Relaxed surfaces of YPtSb (F-43m)

Miller indices refer to the conventional cell with roughly a = 6.5 Å. A slab's termination, or an adsorbate's site, needn't be the most stable one. Unless it was free, the lattice is the bulk crystal's, which may come from another functional.

A (100) slab (10 Pt, 10 Sb and 10 Y atoms), relaxed in PBEsol:
30
Lattice="6.5294 0 0 0 6.5294 0 0 0 31.6235" pbc="T T F"
Pt 1.632 4.897 8.192
Sb 3.319 0.055 9.251
Y 6.436 0.094 9.299
Y 3.359 3.171 9.299
Sb 6.475 3.21 9.251
Pt 1.632 1.632 10.943
Pt 4.897 4.897 10.943
Sb 6.525 0.004 12.548
Y 0.007 3.272 12.542
Sb 3.269 3.26 12.548
Y 3.258 6.523 12.542
Pt 4.897 1.632 14.171
Pt 1.632 4.897 14.182
Sb 3.266 0 15.812
Y 6.528 0 15.812
Y 3.266 3.265 15.812
Sb 6.528 3.265 15.812
Pt 1.632 1.632 17.441
Pt 4.897 4.897 17.452
Y 3.258 0.007 19.081
Y 0.007 3.258 19.081
Sb 3.269 3.269 19.075
Sb 6.525 6.525 19.075
Pt 4.897 1.632 20.681
Pt 1.632 4.897 20.681
Y 3.359 3.359 22.324
Y 6.436 6.435 22.324
Sb 6.475 3.319 22.372
Sb 3.319 6.475 22.372
Pt 1.632 1.632 23.432

A (100) slab (5 Pt, 5 Sb and 5 Y atoms), relaxed in PBEsol with the first 6 atoms held:
15
Lattice="4.617 0 0 0 4.617 0 0 0 29.9912" pbc="T T F"
Pt 2.308 0 12.547
Y 0 0 14.179
Sb 2.308 2.308 14.179
Pt 0 2.308 15.812
Sb 0 0 17.444
Y 2.308 2.308 17.444
Sb 2.308 2.308 7.617
Y 0 0 7.683
Pt 0 2.308 9.319
Sb 0 0 10.922
Y 2.308 2.308 10.911
Pt 2.308 0 19.04
Y 0 0 20.668
Sb 2.308 2.308 20.782
Pt 0 2.308 21.993

A (110) slab (7 Pt, 7 Sb and 7 Y atoms), relaxed in PBEsol:
21
Lattice="4.617 0 0 0 6.5294 0 0 0 29.151" pbc="T T F"
Sb 0 3.278 7.529
Y 0 6.52 7.658
Pt 2.308 1.628 7.849
Y 2.308 3.263 9.945
Pt 0 4.949 9.955
Sb 2.308 6.494 9.951
Y 0 0.004 12.267
Pt 2.308 1.621 12.272
Sb 0 3.266 12.262
Y 2.308 3.256 14.575
Pt 0 4.9 14.575
Sb 2.308 6.518 14.575
Y 0 0.004 16.884
Pt 2.308 1.621 16.879
Sb 0 3.266 16.889
Y 2.308 3.263 19.206
Pt 0 4.949 19.196
Sb 2.308 6.494 19.2
Pt 2.308 1.628 21.302
Y 0 6.52 21.493
Sb 0 3.278 21.622

A (111) slab (4 Pt, 4 Sb and 4 Y atoms), relaxed in PBEsol with the first 6 atoms held:
12
Lattice="4.617 0 0 -2.3085 3.9984 0 0 0 28.4941" pbc="T T F"
Sb 2.308 1.333 11.42
Pt 0 0 12.362
Y 0 2.666 13.305
Sb 0 0 15.19
Pt 0 2.666 16.132
Y 2.308 1.333 17.074
Sb 0 2.666 7.837
Pt 2.308 1.333 8.601
Y 0 0 9.523
Sb 0 2.666 18.965
Pt 2.308 1.333 19.911
Y 0 0 20.814

A (210) slab (10 Pt, 10 Sb and 10 Y atoms), relaxed in PBEsol with the first 12 atoms held:
30
Lattice="6.5294 0 0 -3.2647 7.3001 0 0 0 29.1702" pbc="T T F"
Y 0 1.46 12.03
Sb 3.265 1.46 12.03
Pt 1.632 6.57 12.76
Sb 0 4.38 13.49
Y 3.265 4.38 13.49
Pt 1.632 2.19 14.22
Sb 0 0 14.95
Y 3.265 0 14.95
Pt -1.632 5.11 15.68
Y 0 2.92 16.41
Sb 3.265 2.92 16.41
Pt 4.897 0.73 17.14
Sb -0.091 7.232 7.621
Y 6.379 0.158 7.804
Pt 1.662 5.161 8.576
Y 3.351 2.812 9.026
Sb 0.053 2.951 9.061
Pt 1.606 0.731 9.892
Y 0.006 5.833 10.569
Sb 3.312 5.81 10.57
Pt 4.863 3.633 11.282
Y 3.265 5.828 17.874
Sb 0.037 5.862 17.856
Pt 1.592 3.658 18.575
Y 3.253 1.507 19.309
Sb 0.036 1.419 19.435
Pt -1.641 6.511 19.861
Y 0.083 4.458 20.757
Sb 3.19 4.594 20.978
Pt 4.865 2.554 21.143
